Relaxed surfaces of CaF2 (P42/mnm)

Miller indices refer to the conventional cell with roughly a = 5.3 Å, c = 3.5 Å. A slab's termination, or an adsorbate's site, needn't be the most stable one. Unless it was free, the lattice is the bulk crystal's, which may come from another functional.

A (101) slab (10 Ca and 20 F atoms), relaxed in r2SCAN:
30
Lattice="5.1659 0 0 0 6.2743 0 0 0 28.5507" pbc="T T F"
F 4.222 0.142 7.68
F 3.527 3.279 7.68
Ca 5.065 1.965 8.479
Ca 2.684 5.102 8.479
F 1.65 0.736 9.259
F 0.933 3.873 9.259
F 4.25 2.142 10.543
F 3.499 5.28 10.543
Ca 2.56 0.907 11.349
Ca 0.023 4.044 11.349
F 1.658 2.789 12.212
F 0.925 5.927 12.212
F 3.5 1.034 13.415
F 4.249 4.171 13.415
Ca 2.583 2.926 14.275
Ca 0 6.063 14.275
F 0.917 1.68 15.135
F 1.666 4.817 15.135
F 3.508 3.062 16.339
F 4.241 6.199 16.339
Ca 5.142 1.807 17.201
Ca 2.606 4.944 17.201
F 1.667 0.572 18.007
F 0.916 3.709 18.007
F 4.233 1.978 19.292
F 3.516 5.116 19.292
Ca 2.482 0.749 20.072
Ca 0.101 3.886 20.072
F 1.639 2.572 20.871
F 0.944 5.71 20.871
